Relaxed structures: La2Mn3RhP4

In La2Mn3RhP4, one Mn atom in 9 (site 3 of 3) was replaced by V or Cu. All runs used one cell of 30 atoms, in which the atoms and the lattice relaxed.

La2Mn3RhP4 (P-4m2), relaxed in r2SCAN+rVV10 (doubtful: a missing or small moment may come from starting with too little spin, or none):
{"group": "P-4m2", "cell": {"a": 3.926, "c": 10.599}, "sites": [["La", "2g", 0, 0.5, 0.7554], ["Mn", "1a", 0, 0, 0], ["Mn", "1b", 0.5, 0.5, 0], ["Mn", "1c", 0.5, 0.5, 0.5], ["P", "2g", 0, 0.5, 0.0933], ["P", "2g", 0, 0.5, 0.3906], ["Rh", "1d", 0, 0, 0.5]]}

La2Mn3RhP4 (started in P-4m2), relaxed in HSE06 (doubtful: a missing or small moment may come from starting with too little spin, or none):
{"group": "C222", "cell": {"a": 5.611, "b": 5.613, "c": 10.175}, "sites": [["La", "4k", 0.25, 0.25, 0.758], ["Mn", "2a", 0, 0, 0], ["Mn", "2b", 0, 0.5, 0], ["Mn", "2c", 0, 0.5, 0.5], ["P", "4k", 0.25, 0.25, 0.0887], ["P", "4k", 0.25, 0.25, 0.3901], ["Rh", "2d", 0, 0, 0.5]]}

V substituting for Mn (site 3 of 3) in La2Mn3RhP4 (P-4m2), 1 in 9, relaxed in r2SCAN (doubtful: a missing or small moment may come from starting with too little spin, or none):
{"group": "C222", "cell": {"a": 5.576, "b": 16.75, "c": 10.703}, "sites": [["La", "4k", 0.25, 0.25, 0.2458], ["La", "8l", 0.2477, 0.416, 0.759], ["Mn", "2a", 0, 0, 0], ["Mn", "2b", 0, 0.5, 0], ["Mn", "4g", 0, 0.167, 0], ["Mn", "4g", 0, 0.3332, 0], ["Mn", "4h", 0, 0.3331, 0.5], ["P", "4k", 0.25, 0.25, 0.6058], ["P", "4k", 0.25, 0.25, 0.9085], ["P", "8l", 0.2418, 0.4143, 0.3866], ["P", "8l", 0.2499, 0.4168, 0.0914], ["Rh", "2c", 0, 0.5, 0.5], ["Rh", "4h", 0, 0.166, 0.5], ["V", "2d", 0, 0, 0.5]]}

V substituting for Mn (site 3 of 3) in La2Mn3RhP4 (P-4m2), 1 in 9, relaxed in PBEsol:
{"group": "C222", "cell": {"a": 5.576, "b": 16.735, "c": 10.234}, "sites": [["La", "4k", 0.25, 0.25, 0.2449], ["La", "8l", 0.2481, 0.416, 0.7586], ["Mn", "2a", 0, 0, 0], ["Mn", "2b", 0, 0.5, 0], ["Mn", "4g", 0, 0.1669, 0], ["Mn", "4g", 0, 0.3333, 0], ["Mn", "4h", 0, 0.3334, 0.5], ["P", "4k", 0.25, 0.25, 0.6107], ["P", "4k", 0.25, 0.25, 0.9039], ["P", "8l", 0.2434, 0.4149, 0.3814], ["P", "8l", 0.2496, 0.4168, 0.0968], ["Rh", "2c", 0, 0.5, 0.5], ["Rh", "4h", 0, 0.1662, 0.5], ["V", "2d", 0, 0, 0.5]]}

V substituting for Mn (site 3 of 3) in La2Mn3RhP4 (P-4m2), 1 in 9, relaxed in r2SCAN+rVV10 (doubtful: a missing or small moment may come from starting with too little spin, or none):
{"group": "C222", "cell": {"a": 5.577, "b": 16.745, "c": 10.558}, "sites": [["La", "4k", 0.25, 0.25, 0.2454], ["La", "8l", 0.2479, 0.416, 0.7589], ["Mn", "2a", 0, 0, 0], ["Mn", "2b", 0, 0.5, 0], ["Mn", "4g", 0, 0.167, 0], ["Mn", "4g", 0, 0.3332, 0], ["Mn", "4h", 0, 0.3331, 0.5], ["P", "4k", 0.25, 0.25, 0.6072], ["P", "4k", 0.25, 0.25, 0.9077], ["P", "8l", 0.2422, 0.4144, 0.3853], ["P", "8l", 0.2499, 0.4168, 0.0924], ["Rh", "2c", 0, 0.5, 0.5], ["Rh", "4h", 0, 0.1661, 0.5], ["V", "2d", 0, 0, 0.5]]}

V substituting for Mn (site 3 of 3) in La2Mn3RhP4 (P-4m2), 1 in 9, relaxed in HSE06 (doubtful: a missing or small moment may come from starting with too little spin, or none):
{"group": "C222", "cell": {"a": 5.627, "b": 16.879, "c": 10.209}, "sites": [["La", "4k", 0.25, 0.25, 0.2446], ["La", "8l", 0.2461, 0.416, 0.7618], ["Mn", "2a", 0, 0, 0], ["Mn", "2b", 0, 0.5, 0], ["Mn", "4g", 0, 0.167, 0], ["Mn", "4g", 0, 0.3328, 0], ["Mn", "4h", 0, 0.3329, 0.5], ["P", "4k", 0.25, 0.25, 0.6061], ["P", "4k", 0.25, 0.25, 0.9123], ["P", "8l", 0.2436, 0.4151, 0.3855], ["P", "8l", 0.2498, 0.4168, 0.0887], ["Rh", "2c", 0, 0.5, 0.5], ["Rh", "4h", 0, 0.1662, 0.5], ["V", "2d", 0, 0, 0.5]]}

Cu substituting for Mn (site 3 of 3) in La2Mn3RhP4 (P-4m2), 1 in 9, spin-polarized, relaxed in r2SCAN (doubtful: the cells may be in different spin or electronic states, so their differences needn't come from the stated change):
{"group": "C222", "cell": {"a": 5.583, "b": 16.735, "c": 11.515}, "sites": [["Cu", "2d", 0, 0, 0.5], ["La", "4k", 0.25, 0.25, 0.2538], ["La", "8l", 0.2486, 0.0824, 0.7435], ["Mn", "2a", 0, 0, 0], ["Mn", "2b", 0, 0.5, 0], ["Mn", "4g", 0, 0.1666, 0], ["Mn", "4g", 0, 0.3332, 0], ["Mn", "4h", 0, 0.3342, 0.5], ["P", "4k", 0.25, 0.25, 0.6175], ["P", "4k", 0.25, 0.25, 0.8805], ["P", "8l", 0.2457, 0.0825, 0.3864], ["P", "8l", 0.2496, 0.4169, 0.1185], ["Rh", "2c", 0, 0.5, 0.5], ["Rh", "4h", 0, 0.1694, 0.5]]}

Cu substituting for Mn (site 3 of 3) in La2Mn3RhP4 (P-4m2), 1 in 9, spin-polarized, relaxed in PBEsol:
{"group": "C222", "cell": {"a": 5.519, "b": 16.486, "c": 10.58}, "sites": [["Cu", "2d", 0, 0, 0.5], ["La", "4k", 0.25, 0.25, 0.2461], ["La", "8l", 0.2483, 0.0837, 0.7544], ["Mn", "2a", 0, 0, 0], ["Mn", "2b", 0, 0.5, 0], ["Mn", "4g", 0, 0.1663, 0], ["Mn", "4g", 0, 0.3331, 0], ["Mn", "4h", 0, 0.3332, 0.5], ["P", "4k", 0.25, 0.25, 0.6103], ["P", "4k", 0.25, 0.25, 0.9017], ["P", "8l", 0.2356, 0.4129, 0.3811], ["P", "8l", 0.2488, 0.4165, 0.0985], ["Rh", "2c", 0, 0.5, 0.5], ["Rh", "4h", 0, 0.1644, 0.5]]}

Cu substituting for Mn (site 3 of 3) in La2Mn3RhP4 (P-4m2), 1 in 9, spin-polarized, relaxed in r2SCAN+rVV10 (doubtful: the cells may be in different spin or electronic states, so their differences needn't come from the stated change):
{"group": "C222", "cell": {"a": 5.566, "b": 16.688, "c": 11.414}, "sites": [["Cu", "2d", 0, 0, 0.5], ["La", "4k", 0.25, 0.25, 0.2537], ["La", "8l", 0.2487, 0.0824, 0.7436], ["Mn", "2a", 0, 0, 0], ["Mn", "2b", 0, 0.5, 0], ["Mn", "4g", 0, 0.1666, 0], ["Mn", "4g", 0, 0.3332, 0], ["Mn", "4h", 0, 0.3342, 0.5], ["P", "4k", 0.25, 0.25, 0.619], ["P", "4k", 0.25, 0.25, 0.8804], ["P", "8l", 0.2455, 0.0826, 0.3852], ["P", "8l", 0.2495, 0.4168, 0.1186], ["Rh", "2c", 0, 0.5, 0.5], ["Rh", "4h", 0, 0.1695, 0.5]]}

Cu substituting for Mn (site 3 of 3) in La2Mn3RhP4 (P-4m2), 1 in 9, spin-polarized, relaxed in HSE06 (doubtful: the cells may be in different spin or electronic states, so their differences needn't come from the stated change):
{"group": "C222", "cell": {"a": 5.624, "b": 16.867, "c": 11.732}, "sites": [["Cu", "2d", 0, 0, 0.5], ["La", "4k", 0.25, 0.25, 0.2592], ["La", "8l", 0.2482, 0.0822, 0.7376], ["Mn", "2a", 0, 0, 0], ["Mn", "2b", 0, 0.5, 0], ["Mn", "4g", 0, 0.1665, 0], ["Mn", "4g", 0, 0.3335, 0], ["Mn", "4h", 0, 0.3333, 0.5], ["P", "4k", 0.25, 0.25, 0.6165], ["P", "4k", 0.25, 0.25, 0.8656], ["P", "8l", 0.2442, 0.0815, 0.3897], ["P", "8l", 0.2498, 0.4165, 0.1343], ["Rh", "2c", 0, 0.5, 0.5], ["Rh", "4h", 0, 0.1687, 0.5]]}
